Relaxed point defects in CaSnN2 (Pna21)

Each is one defect in a periodic cell, named by the atoms that it adds and removes. Nearby atoms may have rearranged, and its site needn't be the most stable one. Unless it was free, the lattice is the bulk crystal's, which may come from another functional.

One interstitial Sn atom (Ca16N32Sn17, charge +2), loosely relaxed in r2SCAN+rVV10:
65
Lattice="0 0 11.0977 -6.0576 -7.7619 5.5489 6.0576 -7.7619 5.5489" pbc="T T T"
N 0.552 -2.654 2.274
Sn -0.489 -0.919 2.708
N -0.297 -0.667 4.749
N 2.414 -6.627 5.077
N -0.578 -5.013 5.163
N -3.801 -6.62 5.262
Ca 0.421 -2.819 5.286
Sn -2.611 -4.867 5.504
Sn 3.337 -4.816 5.472
Sn 0.412 -6.805 5.571
Sn -4.098 -6.811 7.526
N 3.202 -4.634 7.535
N 0.211 -6.995 7.643
N -2.776 -4.839 7.601
N -2.282 -8.98 7.695
N 0.623 -2.626 7.655
N 0.739 -10.641 7.757
N 3.56 -8.906 7.872
Ca -0.333 -4.69 7.945
Sn -3.462 -10.588 8.244
Sn -0.271 -8.947 8.191
Ca 2.537 -6.792 8.168
Sn -0.489 -1.004 8.223
Sn 2.7 -10.696 8.364
Ca -1.878 -6.809 9.138
N -3.412 -10.808 10.299
N -0.446 -8.526 10.278
N -0.391 -0.853 10.278
N -0.733 -12.661 10.416
N 2.711 -10.849 10.427
N -0.638 -5.136 10.425
N 2.436 -6.651 10.554
Sn 0.107 -14.478 10.751
Ca 3.509 -8.7 10.941
Ca 0.435 -10.678 10.982
N -3.523 -6.636 10.952
Ca 0.38 -2.956 10.986
Sn 0.462 -6.824 11.085
Sn 3.371 -4.885 11.079
Ca -2.641 -8.848 11.218
Sn -2.558 -4.81 11.239
N -0.156 -14.615 12.839
N 0.32 -7.005 13.129
N 3.127 -4.696 13.122
N 3.564 -9.001 13.314
N -2.526 -4.68 13.287
N 0.572 -10.561 13.412
N -2.436 -8.878 13.577
Ca -3.534 -6.772 13.728
Ca -0.652 -12.541 13.809
Ca 2.581 -6.869 13.773
Sn 2.601 -10.75 13.854
Sn -3.503 -10.635 13.875
Sn -0.38 -8.768 13.883
Ca -0.278 -4.863 13.854
N -3.432 -10.882 15.915
N 2.769 -10.886 15.921
N -0.242 -8.582 15.937
N -0.633 -12.763 16.217
Ca -2.541 -8.764 16.416
Ca 0.512 -10.725 16.468
Ca 3.432 -8.745 16.563
Sn 0.452 -14.484 16.663
N 0.213 -14.69 18.744
Ca -0.619 -12.539 19.143

One interstitial Sn atom (Ca16N32Sn17, charge +3, atomic moments summing to 0.7 μB), loosely relaxed in r2SCAN+rVV10:
65
Lattice="0 0 11.0977 -6.0576 -7.7619 5.5489 6.0576 -7.7619 5.5489" pbc="T T T"
N 0.53 -2.698 2.294
Sn -0.492 -0.964 2.733
N -0.283 -0.702 4.765
N 2.405 -6.617 5.051
N -0.59 -4.987 5.143
N -3.745 -6.653 5.228
Ca 0.475 -2.838 5.278
Sn -2.621 -4.841 5.452
Sn 3.361 -4.832 5.463
Sn 0.405 -6.78 5.551
Sn -3.883 -6.912 7.416
N 3.263 -4.673 7.528
N 0.174 -6.937 7.628
N -2.792 -4.906 7.574
N 0.664 -2.633 7.644
N -2.478 -8.797 7.685
N 0.633 -10.558 7.767
N 3.553 -8.874 7.86
Ca -0.355 -4.653 7.929
Sn -3.492 -10.586 8.237
Sn -0.37 -8.852 8.167
Ca 2.491 -6.784 8.202
Sn -0.477 -1.032 8.227
Sn 2.617 -10.632 8.37
Ca -1.858 -6.694 9.252
N -3.336 -10.801 10.283
N -0.497 -8.471 10.259
N -0.395 -0.87 10.286
N 2.641 -10.834 10.43
N -0.688 -12.705 10.477
N -0.646 -5.099 10.504
N 2.443 -6.663 10.597
Sn 0.153 -14.52 10.768
N -3.543 -6.613 10.935
Ca 0.372 -10.644 10.982
Ca 3.52 -8.718 10.963
Ca 0.401 -2.959 10.997
Sn 0.468 -6.811 11.115
Sn 3.4 -4.892 11.072
Ca -2.669 -8.827 11.233
Sn -2.597 -4.778 11.285
N 0.1 -14.728 12.889
N 3.191 -4.655 13.117
N 0.326 -7.009 13.151
N 3.572 -9.045 13.327
N -2.633 -4.646 13.329
N 0.562 -10.576 13.413
N -2.427 -8.888 13.595
Ca 2.604 -6.858 13.749
Ca -3.556 -6.787 13.724
Ca -0.564 -12.617 13.77
Ca -0.35 -4.87 13.834
Sn 2.581 -10.781 13.854
Sn -3.464 -10.677 13.86
Sn -0.366 -8.779 13.89
N -3.422 -10.908 15.902
N 2.741 -10.889 15.918
N -0.232 -8.578 15.95
N -0.623 -12.788 16.182
Ca -2.526 -8.801 16.294
Ca 0.487 -10.735 16.461
Ca 3.41 -8.744 16.537
Sn 0.438 -14.5 16.666
N 0.197 -14.709 18.747
Ca -0.586 -12.548 19.188

N in place of one Ca atom (Ca15N33Sn16, charge +1), loosely relaxed in r2SCAN+rVV10:
64
Lattice="0 0 11.0977 -6.0576 -7.7619 5.5489 6.0576 -7.7619 5.5489" pbc="T T T"
N 0.589 -2.723 2.323
Sn -0.42 -0.956 2.755
N -0.416 -0.834 4.825
N 2.438 -6.543 5.042
N -0.636 -4.882 5.166
N -3.643 -6.644 5.252
Sn 0.422 -6.645 5.521
Sn 3.523 -4.831 5.493
Ca 0.529 -2.864 5.459
Sn -2.665 -4.848 5.593
N 0.37 -6.896 7.579
N 3.42 -4.652 7.558
N 3.654 -8.955 7.747
N -2.833 -4.623 7.694
N -2.415 -8.93 7.788
N 0.569 -2.741 7.864
Sn -0.415 -8.673 8.105
Ca -3.575 -6.821 8.124
Ca 2.667 -6.793 8.182
Ca -0.524 -4.796 8.173
Sn -3.448 -10.66 8.328
Sn 2.847 -10.745 8.285
Sn -0.426 -1.013 8.404
N -0.202 -8.651 10.164
N 2.602 -10.877 10.315
N -0.581 -12.784 10.362
N -3.274 -10.795 10.381
N -0.32 -0.802 10.462
N -3.683 -6.677 10.561
N 2.446 -6.66 10.585
N -0.662 -5.038 10.572
Ca 0.385 -10.737 11.039
Ca -2.469 -8.698 10.98
Sn 0.428 -6.82 10.969
Ca 0.475 -2.949 11.015
Sn 0.346 -14.483 11.109
Ca 3.42 -8.776 11.086
Sn 3.425 -4.888 11.085
Sn -2.632 -5.048 11.198
N 0.295 -7.011 13.014
N 3.275 -4.675 13.147
N 0.162 -14.624 13.185
N -2.646 -4.845 13.243
N 0.517 -10.445 13.341
N -2.462 -8.912 13.384
N 3.558 -8.961 13.643
Ca 2.548 -6.796 13.75
Sn -3.453 -10.679 13.828
Ca -0.375 -4.903 13.82
Sn -0.451 -8.707 13.908
Ca -3.545 -6.89 13.934
Sn 2.428 -10.652 13.958
Ca -0.461 -12.488 14.072
N -3.377 -10.913 15.88
N -0.428 -8.299 15.888
N 2.328 -10.954 16.233
N -0.612 -12.858 16.369
Ca -2.539 -8.806 16.5
Ca 3.42 -8.662 16.467
Sn 0.364 -14.628 16.671
N 1.207 -10.482 16.841
N 1.062 -10.457 18.143
N 0.278 -14.779 18.741
Ca -0.433 -12.548 18.98

N in place of one Ca atom (Ca15N33Sn16, charge +3), loosely relaxed in r2SCAN+rVV10:
64
Lattice="0 0 11.0977 -6.0576 -7.7619 5.5489 6.0576 -7.7619 5.5489" pbc="T T T"
N 0.581 -2.775 2.41
Sn -0.423 -0.987 2.766
N -0.424 -0.871 4.831
N -0.678 -5.113 5.001
N 2.468 -6.551 5.069
N -3.597 -6.689 5.281
Ca 0.495 -2.969 5.359
Sn 3.563 -4.82 5.51
Sn 0.52 -6.664 5.609
Sn -2.677 -4.862 5.575
N 0.334 -6.859 7.626
N 3.464 -4.651 7.575
N -2.426 -8.932 7.735
N 3.643 -8.915 7.713
N -2.777 -4.6 7.685
N 0.609 -2.782 7.773
Ca -3.566 -6.839 8.064
Sn 2.717 -10.64 8.207
Sn -0.476 -8.617 8.205
Ca 2.672 -6.772 8.23
Sn -3.43 -10.657 8.349
Ca -0.52 -4.779 8.33
Sn -0.371 -1.047 8.341
N -0.573 -12.85 10.328
N 2.61 -10.882 10.263
N -0.294 -8.613 10.263
N -3.248 -10.788 10.409
N -0.235 -0.849 10.396
N -3.722 -6.676 10.488
N 2.388 -6.638 10.65
N -0.727 -5.008 10.757
Ca 0.359 -10.777 10.933
Sn 0.373 -14.535 11.091
Ca 3.413 -8.767 11.07
Ca -2.554 -8.689 11.091
Sn 0.387 -6.82 11.084
Sn -2.782 -5.013 11.146
Sn 3.431 -4.878 11.114
Ca 0.51 -2.936 11.107
N 0.166 -14.677 13.159
N 0.57 -10.549 13.197
N 0.293 -7.056 13.179
N -2.896 -4.757 13.16
N 3.327 -4.653 13.167
N -2.381 -8.895 13.633
N 3.602 -8.919 13.591
Ca -0.526 -4.9 13.696
Sn -0.34 -8.874 13.843
Ca 2.593 -6.752 13.769
Sn -3.451 -10.713 13.864
Sn 2.479 -10.593 13.855
Ca -0.41 -12.55 14.037
Ca -3.573 -6.859 13.976
N -3.377 -10.905 15.912
N 2.019 -10.592 16.123
N 0.22 -8.98 16.119
N -0.61 -12.846 16.345
Ca 3.54 -8.625 16.429
Ca -2.419 -8.866 16.461
Sn 0.334 -14.644 16.639
N 1.02 -9.913 16.759
N 0.82 -10.123 18.097
N 0.318 -14.805 18.701
Ca -0.382 -12.563 18.94

N in place of one Ca atom (Ca15N33Sn16, charge -1), loosely relaxed in r2SCAN+rVV10:
64
Lattice="0 0 11.0977 -6.0576 -7.7619 5.5489 6.0576 -7.7619 5.5489" pbc="T T T"
N 0.557 -2.738 2.254
Sn -0.396 -0.958 2.728
N -0.236 -0.832 4.786
N -0.59 -5.079 4.924
N -3.584 -6.672 5.108
N 2.532 -6.597 5.068
Ca 0.394 -2.976 5.42
Sn -2.571 -4.909 5.528
Sn 3.562 -4.839 5.512
Sn 0.559 -6.603 5.607
N 0.327 -6.902 7.622
N -2.697 -4.712 7.573
N 3.444 -4.678 7.58
N 3.637 -8.884 7.841
N 0.535 -2.794 7.816
N -2.51 -8.917 7.887
N 0.646 -10.514 8.233
Sn -0.421 -8.774 8.174
Ca -3.52 -6.812 8.168
Sn -3.497 -10.684 8.338
Sn 2.663 -10.656 8.316
Ca 2.61 -6.786 8.255
Sn -0.393 -0.989 8.316
Ca -0.533 -4.858 8.41
N -0.401 -8.569 10.321
N 2.502 -3.226 10.329
N -0.555 -12.783 10.405
N -3.395 -10.883 10.401
N 2.911 -10.857 10.376
N -0.231 -0.771 10.374
N -3.644 -6.615 10.561
N 2.419 -6.685 10.654
Ca 0.551 -10.703 10.767
N -0.585 -5.14 10.803
Ca -2.61 -8.734 10.95
Ca 3.565 -8.721 10.977
Ca 0.262 -2.964 10.972
Sn 0.416 -14.476 11.053
Sn 0.412 -6.901 11.127
Sn -2.644 -4.895 11.102
Sn 3.395 -4.896 11.091
N 0.252 -14.658 13.124
N 3.267 -4.682 13.148
N 0.708 -10.542 13.231
N 0.317 -7.087 13.227
N -2.761 -4.705 13.157
N 3.661 -8.885 13.354
N -2.433 -8.975 13.478
Ca -0.454 -4.895 13.633
Sn -3.505 -10.741 13.832
Sn 2.695 -10.664 13.843
Sn -0.387 -8.914 13.769
Ca -3.464 -6.83 13.807
Ca 2.599 -6.817 13.756
Ca -0.386 -12.52 13.961
N 3.241 -10.834 15.809
N -0.133 -8.566 15.99
N -0.651 -12.859 16.262
Sn 0.415 -14.571 16.628
Ca -2.838 -8.905 16.571
Ca 3.529 -8.711 16.554
N -0.493 -9.334 16.914
N 0.376 -14.769 18.689
Ca -0.411 -12.515 18.972

N in place of one Ca atom (Ca15N33Sn16, charge -3), loosely relaxed in r2SCAN+rVV10:
64
Lattice="0 0 11.0977 -6.0576 -7.7619 5.5489 6.0576 -7.7619 5.5489" pbc="T T T"
N 0.542 -2.727 2.227
Sn -0.443 -0.977 2.73
N -0.267 -0.848 4.79
N -0.603 -4.985 4.903
N 2.493 -6.594 5.099
N -3.601 -6.734 5.151
Sn -2.583 -4.937 5.514
Sn 3.539 -4.858 5.54
Ca 0.407 -2.953 5.488
Sn 0.469 -6.605 5.56
N 0.291 -6.809 7.602
N -2.724 -4.726 7.555
N 3.439 -4.661 7.61
N 3.574 -8.916 7.887
N 0.553 -2.767 7.899
N -2.521 -8.916 8.034
Sn -0.343 -8.834 7.973
Ca -3.543 -6.834 8.117
Ca 2.551 -6.765 8.206
Sn -3.512 -10.683 8.342
Sn 2.61 -10.716 8.35
N 0.608 -10.62 8.393
Ca -0.569 -4.822 8.425
Sn -0.456 -0.987 8.35
N -0.296 -8.537 10.194
N -0.571 -12.81 10.448
N -3.412 -10.906 10.41
N 2.872 -10.877 10.412
N -0.432 -0.748 10.408
N -3.635 -6.623 10.527
N 2.433 -6.636 10.596
Ca 0.503 -10.693 10.791
Ca -2.51 -8.736 10.786
N -0.559 -5.098 10.815
Ca 3.511 -8.717 10.916
Ca 0.336 -2.902 10.933
Sn 0.388 -14.52 11.072
Sn 0.428 -6.885 11.083
Sn -2.631 -4.903 11.088
Sn 3.41 -4.875 11.08
N 3.244 -4.693 13.144
N 0.205 -14.666 13.151
N 0.33 -7.049 13.167
N -2.767 -4.747 13.15
N 0.673 -10.516 13.273
N -2.375 -8.974 13.308
N 3.627 -8.889 13.29
Ca -0.455 -4.874 13.608
Sn -3.45 -10.671 13.834
Sn 2.664 -10.671 13.808
Ca -3.423 -6.903 13.847
Ca 2.567 -6.825 13.796
Sn -0.361 -8.839 13.877
Ca -0.393 -12.505 13.994
N 3.327 -10.873 15.728
N -3.448 -10.902 15.889
N -0.286 -8.37 15.923
N -0.641 -12.918 16.29
Sn 0.439 -14.61 16.648
Ca 3.31 -8.791 16.603
Ca -2.4 -8.936 16.676
N -0.137 -9.404 16.962
N 0.405 -14.806 18.716
Ca -0.431 -12.549 18.997

N in place of one Ca atom (Ca15N33Sn16, charge +2, atomic moments summing to 0.7 μB), loosely relaxed in r2SCAN+rVV10:
64
Lattice="0 0 11.0977 -6.0576 -7.7619 5.5489 6.0576 -7.7619 5.5489" pbc="T T T"
N 0.589 -2.737 2.347
Sn -0.422 -0.97 2.759
N -0.412 -0.842 4.825
N 2.471 -6.555 5.052
N -0.643 -4.98 5.096
N -3.626 -6.664 5.259
Ca 0.505 -2.907 5.416
Sn 0.48 -6.655 5.544
Sn 3.543 -4.827 5.502
Sn -2.658 -4.87 5.597
N 0.372 -6.898 7.586
N 3.429 -4.654 7.564
N 3.65 -8.964 7.739
N -2.811 -4.627 7.701
N -2.415 -8.934 7.769
N 0.573 -2.759 7.82
Ca -3.582 -6.829 8.117
Sn -0.442 -8.639 8.165
Ca 2.679 -6.798 8.194
Ca -0.515 -4.802 8.233
Sn -3.445 -10.66 8.339
Sn 2.825 -10.735 8.304
Sn -0.406 -1.028 8.379
N -0.242 -8.631 10.215
N -0.571 -12.794 10.348
N 2.631 -10.879 10.341
N -3.272 -10.799 10.393
N -0.279 -0.815 10.435
N -3.701 -6.668 10.548
N 2.43 -6.653 10.597
N -0.687 -5.023 10.634
Ca 0.388 -10.747 11.011
Ca -2.517 -8.693 11.015
Sn 0.418 -6.805 11.001
Ca 0.48 -2.948 11.043
Sn 0.353 -14.494 11.101
Ca 3.431 -8.758 11.085
Sn 3.425 -4.885 11.089
Sn -2.686 -5.026 11.19
N 0.306 -7.015 13.056
N 3.286 -4.662 13.147
N 0.157 -14.643 13.172
N -2.712 -4.829 13.233
N 0.533 -10.471 13.307
N -2.459 -8.897 13.451
N 3.57 -8.947 13.637
Sn -3.462 -10.693 13.83
Sn -0.433 -8.748 13.836
Ca 2.575 -6.776 13.755
Ca -0.415 -4.901 13.765
Sn 2.453 -10.633 13.9
Ca -3.584 -6.876 13.936
Ca -0.448 -12.509 14.05
N -3.39 -10.916 15.879
N -0.323 -8.406 15.886
N 2.235 -10.88 16.221
N -0.611 -12.837 16.356
Ca -2.55 -8.838 16.492
Ca 3.482 -8.651 16.452
Sn 0.345 -14.621 16.656
N 1.228 -10.322 16.874
N 1.014 -10.367 18.151
N 0.262 -14.783 18.722
Ca -0.428 -12.554 18.967

N in place of one Ca atom (Ca15N33Sn16, charge -2, atomic moments summing to 0.7 μB), loosely relaxed in r2SCAN+rVV10:
64
Lattice="0 0 11.0977 -6.0576 -7.7619 5.5489 6.0576 -7.7619 5.5489" pbc="T T T"
N 0.55 -2.734 2.244
Sn -0.417 -0.968 2.73
N -0.252 -0.842 4.788
N -0.59 -5.036 4.929
N -3.588 -6.694 5.119
N 2.51 -6.589 5.085
Sn -2.574 -4.918 5.528
Sn 3.547 -4.844 5.524
Ca 0.403 -2.965 5.457
Sn 0.509 -6.633 5.572
N 0.31 -6.883 7.604
N -2.703 -4.717 7.572
N 3.434 -4.671 7.595
N -2.522 -8.914 7.947
N 3.608 -8.899 7.861
N 0.545 -2.785 7.864
Sn -0.397 -8.814 8.074
Ca -3.533 -6.819 8.15
Ca 2.579 -6.78 8.225
Sn -3.502 -10.68 8.336
Sn 2.644 -10.686 8.339
N 0.634 -10.567 8.332
Sn -0.425 -0.992 8.333
Ca -0.536 -4.855 8.406
N -0.357 -8.548 10.257
N -0.565 -12.797 10.429
N -3.399 -10.888 10.404
N 2.896 -10.862 10.399
N -0.329 -0.755 10.39
N -3.639 -6.619 10.55
N 2.42 -6.653 10.618
Ca 0.526 -10.697 10.771
N -0.573 -5.114 10.802
Ca -2.558 -8.732 10.878
Ca 3.539 -8.714 10.953
Ca 0.317 -2.931 10.954
Sn 0.41 -14.495 11.061
Sn 0.415 -6.892 11.108
Sn -2.638 -4.894 11.094
Sn 3.405 -4.882 11.083
N 0.23 -14.662 13.136
N 3.257 -4.685 13.144
N 0.685 -10.529 13.247
N 0.323 -7.07 13.201
N -2.757 -4.724 13.154
N 3.641 -8.887 13.328
N -2.411 -8.968 13.393
Ca -0.453 -4.884 13.63
Sn -3.475 -10.705 13.837
Sn 2.671 -10.667 13.831
Sn -0.376 -8.88 13.836
Ca -3.453 -6.858 13.815
Ca 2.582 -6.818 13.78
Ca -0.394 -12.51 13.973
N 3.249 -10.845 15.783
N -3.487 -10.93 15.888
N -0.162 -8.496 15.949
N -0.647 -12.893 16.272
Sn 0.425 -14.59 16.636
Ca -2.594 -8.891 16.596
Ca 3.445 -8.738 16.572
N -0.396 -9.414 16.934
N 0.383 -14.789 18.701
Ca -0.422 -12.531 18.986

N in place of one Sn atom (Ca16N33Sn15, charge +1, atomic moments summing to 1.3 μB), loosely relaxed in r2SCAN+rVV10:
64
Lattice="0 0 11.0977 -6.0576 -7.7619 5.5489 6.0576 -7.7619 5.5489" pbc="T T T"
N 0.594 -2.824 2.217
Sn -0.468 -1.129 2.673
N -0.258 -0.769 4.7
N 2.414 -6.614 5.039
N -0.512 -4.972 5.139
N -3.268 -6.663 5.184
Ca 0.46 -2.863 5.541
Sn 0.407 -6.792 5.55
Sn -2.539 -4.777 5.567
Sn 3.299 -4.837 5.565
N 0.262 -6.991 7.603
N 3.198 -4.699 7.632
N -2.736 -4.638 7.619
N 0.557 -10.546 7.848
N 3.568 -8.914 7.821
N -2.469 -8.917 7.885
Ca -3.557 -6.812 7.991
N 0.551 -2.659 8.051
Ca -0.468 -4.849 8.217
Sn -3.455 -10.692 8.301
Sn 2.583 -10.683 8.274
Sn -0.438 -8.778 8.315
Ca 2.498 -6.828 8.294
Sn -0.395 -0.866 8.371
N 2.825 -10.79 10.339
N -3.418 -10.814 10.371
N -0.301 -8.551 10.37
N -3.642 -6.595 10.444
N -0.602 -5.044 10.61
N -0.247 -0.638 10.641
N 2.433 -6.647 10.696
N -0.72 -12.478 10.797
Ca -2.574 -8.685 10.935
Ca 0.454 -2.987 10.936
Ca 0.59 -10.58 11.018
Ca 3.571 -8.683 11.031
Sn 0.399 -6.782 11.108
Sn -2.618 -4.906 11.076
Sn 3.491 -4.899 11.083
N 0.187 -15.101 11.259
N 0.216 -14.963 12.549
N -2.773 -4.728 13.147
N 0.248 -6.966 13.165
N 3.413 -4.681 13.152
Ca -0.482 -12.636 13.45
N 0.614 -10.506 13.416
N -2.446 -8.912 13.395
N 3.655 -8.853 13.527
Ca 2.513 -6.768 13.738
Ca -0.51 -4.855 13.807
Sn -3.442 -10.649 13.92
Sn 2.625 -10.641 13.927
Sn -0.42 -8.761 13.873
Ca -3.506 -6.823 13.883
N -0.622 -12.86 15.926
N -0.239 -8.602 15.935
N -3.33 -10.882 15.968
N 2.757 -10.847 15.977
Ca 0.453 -10.785 16.502
Ca 3.41 -8.695 16.547
Sn 0.438 -14.51 16.56
Ca -2.48 -8.819 16.59
N 0.322 -14.679 18.648
Ca -0.452 -12.623 19.51

N in place of one Sn atom (Ca16N33Sn15, charge +3, atomic moments summing to 1.4 μB), loosely relaxed in r2SCAN+rVV10:
64
Lattice="0 0 11.0977 -6.0576 -7.7619 5.5489 6.0576 -7.7619 5.5489" pbc="T T T"
N 0.651 -2.781 2.232
Sn -0.373 -1.032 2.583
N -0.144 -0.752 4.617
N 2.332 -6.633 5.032
N -0.743 -5.046 5.085
N -4.238 -6.726 5.206
Ca 0.511 -2.924 5.42
Sn 0.317 -6.793 5.562
Sn 3.381 -4.99 5.596
Sn -2.726 -4.761 5.617
N 0.243 -6.933 7.621
N 3.408 -4.711 7.62
N -2.825 -4.664 7.653
N 3.644 -8.86 7.806
N 0.564 -10.507 7.933
N -2.459 -8.908 7.851
N 0.594 -2.688 7.948
Ca -3.48 -6.822 8.229
Sn -3.382 -10.706 8.289
Sn 2.606 -10.612 8.3
Sn -0.443 -8.731 8.332
Ca 2.496 -6.815 8.302
Ca -0.529 -4.812 8.255
Sn -0.336 -0.875 8.33
N -3.196 -10.94 10.373
N 2.714 -10.766 10.383
N -0.31 -8.54 10.39
N -0.169 -0.326 10.547
N -3.568 -6.58 10.572
N -0.341 -13.471 10.702
N 2.448 -6.653 10.701
N -0.579 -4.988 10.658
Ca 0.473 -2.924 10.936
Ca 0.454 -10.632 10.956
Ca -2.56 -8.708 10.998
Ca 3.627 -8.678 11.007
N 0.405 -14.653 11.144
Sn 0.402 -6.764 11.117
Sn 3.492 -4.897 11.089
Sn -2.604 -4.831 11.108
N 0.398 -14.75 12.589
N 0.23 -6.949 13.172
N -2.804 -4.668 13.176
N 3.438 -4.705 13.157
N 0.601 -10.468 13.358
N -2.473 -8.9 13.42
N 3.705 -8.859 13.506
Ca -0.36 -12.609 13.705
Ca 2.502 -6.789 13.708
Ca -0.527 -4.831 13.749
Ca -3.506 -6.804 13.783
Sn -3.407 -10.678 13.881
Sn 2.602 -10.594 13.92
Sn -0.448 -8.74 13.873
N -3.328 -10.889 15.938
N -0.388 -8.563 15.941
N 2.766 -10.781 15.973
N -0.564 -12.79 16.068
Ca 3.508 -8.623 16.517
Sn 0.481 -14.503 16.556
Ca 0.46 -10.675 16.585
Ca -2.636 -8.77 16.559
N 0.362 -14.713 18.592
Ca -0.392 -12.667 19.34

N in place of one Sn atom (Ca16N33Sn15, charge -1), loosely relaxed in r2SCAN+rVV10:
64
Lattice="0 0 11.0977 -6.0576 -7.7619 5.5489 6.0576 -7.7619 5.5489" pbc="T T T"
N 0.567 -2.819 2.188
Sn -0.496 -1.12 2.653
N -0.312 -0.726 4.681
N 2.445 -6.541 5.04
N -3.152 -6.731 5.233
N -0.431 -4.909 5.192
Sn 0.436 -6.753 5.54
Sn -2.508 -4.865 5.539
Sn 3.342 -4.717 5.53
Ca 0.394 -2.791 5.598
N 0.306 -7.011 7.597
N 3.14 -4.665 7.62
N -2.693 -4.631 7.609
N 0.572 -10.565 7.846
N 3.53 -8.916 7.83
Ca -3.571 -6.816 7.811
N -2.445 -8.921 7.883
N 0.546 -2.629 8.095
Ca -0.436 -4.853 8.172
Sn -3.485 -10.663 8.312
Sn 2.598 -10.715 8.283
Sn -0.416 -8.786 8.316
Ca 2.527 -6.794 8.283
Sn -0.422 -0.842 8.431
N 2.895 -10.821 10.333
N -3.557 -10.735 10.367
N -0.276 -8.535 10.37
N -3.65 -6.611 10.401
N -0.594 -5.05 10.573
N 2.448 -6.617 10.693
N -0.365 -0.712 10.671
N -0.73 -12.333 10.841
Ca -2.559 -8.687 10.928
Ca 0.454 -2.984 10.919
Ca 0.621 -10.582 11.01
Ca 3.545 -8.682 11.017
Sn 0.417 -6.765 11.105
Sn -2.609 -4.94 11.054
Sn 3.513 -4.87 11.1
N 0.118 -15.128 11.215
N 0.164 -14.986 12.521
N -2.747 -4.752 13.13
N 0.271 -6.948 13.165
N 3.414 -4.655 13.173
Ca -0.505 -12.626 13.279
N 0.64 -10.498 13.413
N -2.423 -8.885 13.419
N 3.64 -8.85 13.498
Ca 2.536 -6.747 13.76
Sn 2.646 -10.655 13.917
Sn -3.44 -10.622 13.936
Sn -0.386 -8.756 13.876
Ca -0.499 -4.847 13.863
Ca -3.518 -6.812 14.025
N -0.623 -12.857 15.902
N -0.088 -8.62 15.928
N -3.32 -10.857 15.986
N 2.781 -10.864 15.973
Ca 0.484 -10.825 16.494
Sn 0.439 -14.499 16.568
Ca -2.366 -8.791 16.575
Ca 3.316 -8.678 16.565
N 0.313 -14.67 18.666
Ca -0.459 -12.622 19.654

N in place of one Sn atom (Ca16N33Sn15, charge -5), loosely relaxed in r2SCAN+rVV10:
64
Lattice="0 0 11.0977 -6.0576 -7.7619 5.5489 6.0576 -7.7619 5.5489" pbc="T T T"
N 0.522 -2.669 2.209
Sn -0.449 -0.97 2.949
N 2.412 -6.613 4.999
N -0.496 -5.018 4.961
N -0.431 -0.976 5.032
N -3.337 -6.699 5.204
Sn 3.374 -4.776 5.362
Sn 0.405 -6.796 5.465
Sn -2.532 -4.91 5.496
Ca 0.384 -2.969 5.583
N 0.327 -6.984 7.542
N 3.343 -4.695 7.47
N -2.66 -4.649 7.584
N 0.628 -10.491 7.806
N -2.425 -8.941 7.795
N 3.609 -8.903 7.876
Ca -3.594 -6.828 7.917
N 0.585 -2.852 7.903
Ca 2.634 -6.788 8.146
Sn 2.644 -10.672 8.289
Sn -3.547 -10.621 8.292
Sn -0.416 -8.76 8.255
Ca -0.471 -4.894 8.289
Sn -0.413 -0.944 8.404
N 2.785 -10.881 10.343
N -3.534 -10.742 10.343
N -0.312 -8.517 10.319
N -0.745 -12.41 10.418
N 2.438 -6.608 10.547
N -3.517 -6.633 10.572
N -0.532 -4.976 10.705
Ca 0.522 -10.637 10.844
Ca 0.441 -2.765 10.845
Ca -2.585 -8.699 10.978
Ca 3.444 -8.742 10.996
Sn 0.437 -6.768 11.068
Sn -2.595 -4.899 11.082
Sn 3.447 -4.857 11.095
N 0.012 -0.567 11.25
N -0.372 -15.016 11.723
Ca -0.365 -12.922 12.849
N 0.285 -7.025 13.118
N -2.734 -4.717 13.151
N 3.135 -4.688 13.159
N 0.594 -10.604 13.331
N 3.545 -8.897 13.319
N -2.445 -8.93 13.393
Ca -0.427 -4.82 13.664
Sn -3.439 -10.726 13.819
Sn 2.63 -10.655 13.849
Sn -0.413 -8.84 13.813
Ca 2.536 -6.847 13.75
Ca -3.612 -6.835 13.95
N 0.299 -14.603 14.235
N -3.356 -10.887 15.882
N 2.854 -10.807 15.93
N -0.238 -8.623 15.873
Sn 0.403 -14.556 16.386
Ca 0.556 -10.738 16.464
Ca -2.546 -8.763 16.482
N -0.587 -12.698 16.554
Ca 3.7 -8.586 16.569
N 0.331 -14.786 18.54
Ca -0.517 -12.644 19.189
